Relaxed surfaces of Lu2Ni2Zn (Immm)

Miller indices refer to the conventional cell with roughly a = 4.1 Å, b = 5.3 Å, c = 7.9 Å. A slab's termination, or an adsorbate's site, needn't be the most stable one. Unless it was free, the lattice is the bulk crystal's, which may come from another functional.

A (001) slab (6 Lu, 6 Ni and 3 Zn atoms), relaxed in r2SCAN:
15
Lattice="4.1269 0 0 0 5.2644 0 0 0 26.3117" pbc="T T F"
Lu 0 0 7.769
Ni 2.063 1.244 9.178
Zn 0 2.632 9.203
Ni 2.063 4.021 9.178
Lu 0 0 10.825
Lu 2.063 2.632 11.547
Zn 2.063 0 13.156
Ni 0 1.43 13.156
Ni 0 3.834 13.156
Lu 2.063 2.632 14.765
Lu 0 0 15.487
Ni 2.063 1.244 17.133
Zn 0 2.632 17.108
Ni 2.063 4.021 17.133
Lu 0 0 18.542

A (001) slab with H added as an adsorbate (1 H, 12 Lu, 12 Ni and 6 Zn atoms), relaxed in r2SCAN with the first 18 atoms held:
31
Lattice="4.1269 5.2644 0 -4.1269 5.2644 0 0 0 26.3117" pbc="T T F"
Lu 0 0 6.519
Lu 0 5.264 6.519
Ni -2.063 4.021 7.928
Ni 2.063 4.021 7.928
Ni -2.063 6.508 7.928
Ni 2.063 6.508 7.928
Zn 0 2.632 7.953
Zn 0 7.897 7.953
Lu 0 0 9.575
Lu 0 5.264 9.575
Lu -2.063 2.632 10.297
Lu 2.063 2.632 10.297
Ni 0 1.43 11.906
Ni 0 3.834 11.906
Zn -2.063 5.264 11.906
Zn 2.063 5.264 11.906
Ni 0 6.694 11.906
Ni 0 9.099 11.906
Lu -2.063 2.638 13.492
Lu -2.063 7.891 13.492
Lu 0.065 5.264 14.265
Lu 4.062 5.264 14.265
Ni -2.063 3.985 15.776
Ni -2.063 6.544 15.776
Zn 0 2.632 15.888
Ni 2.063 4.031 15.913
Ni 2.063 6.498 15.913
Zn 0 7.897 15.888
Lu -3.831 5.264 17.376
Lu -0.296 5.264 17.376
H -2.063 5.264 18.651

A (001) slab with H added as an adsorbate (1 H, 12 Lu, 12 Ni and 6 Zn atoms), relaxed in r2SCAN with the first 18 atoms held:
31
Lattice="4.1269 5.2644 0 -4.1269 5.2644 0 0 0 26.3117" pbc="T T F"
Lu 0 0 6.519
Lu 0 5.264 6.519
Ni -2.063 4.021 7.928
Ni 2.063 4.021 7.928
Ni -2.063 6.508 7.928
Ni 2.063 6.508 7.928
Zn 0 2.632 7.953
Zn 0 7.897 7.953
Lu 0 0 9.575
Lu 0 5.264 9.575
Lu -2.063 2.632 10.297
Lu 2.063 2.632 10.297
Ni 0 1.43 11.906
Ni 0 3.834 11.906
Zn -2.063 5.264 11.906
Zn 2.063 5.264 11.906
Ni 0 6.694 11.906
Ni 0 9.099 11.906
Lu -2.064 2.638 13.504
Lu -2.064 7.885 13.533
Lu 0.003 0.006 14.235
Lu -0.003 5.27 14.235
Zn 0.014 2.653 15.847
Ni -2.064 3.972 15.817
Zn -0.015 7.917 15.847
Ni 2.063 4.086 15.863
Ni 2.063 6.547 15.892
Ni -2.064 6.505 16.029
Lu 0.023 0.034 17.31
Lu -0.024 5.298 17.31
H -2.064 6.211 17.686

A (001) slab with H added as an adsorbate (1 H, 12 Lu, 12 Ni and 6 Zn atoms), relaxed in r2SCAN with the first 18 atoms held:
31
Lattice="4.1269 5.2644 0 -4.1269 5.2644 0 0 0 26.3117" pbc="T T F"
Lu 0 0 6.519
Lu 0 5.264 6.519
Ni -2.063 4.021 7.928
Ni 2.063 4.021 7.928
Ni -2.063 6.508 7.928
Ni 2.063 6.508 7.928
Zn 0 2.632 7.953
Zn 0 7.897 7.953
Lu 0 0 9.575
Lu 0 5.264 9.575
Lu -2.063 2.632 10.297
Lu 2.063 2.632 10.297
Ni 0 1.43 11.906
Ni 0 3.834 11.906
Zn -2.063 5.264 11.906
Zn 2.063 5.264 11.906
Ni 0 6.694 11.906
Ni 0 9.099 11.906
Lu -2.063 2.632 13.499
Lu 2.063 2.632 13.499
Lu 0 5.264 14.239
Lu 0 0 14.262
Zn 0 2.612 15.853
Ni -2.026 4.014 15.852
Ni 2.026 4.014 15.852
Ni -2.026 6.514 15.852
Ni 2.026 6.514 15.852
Zn 0 7.917 15.853
Lu 0 5.264 17.308
Lu 0 0 17.383
H 0 0 19.345
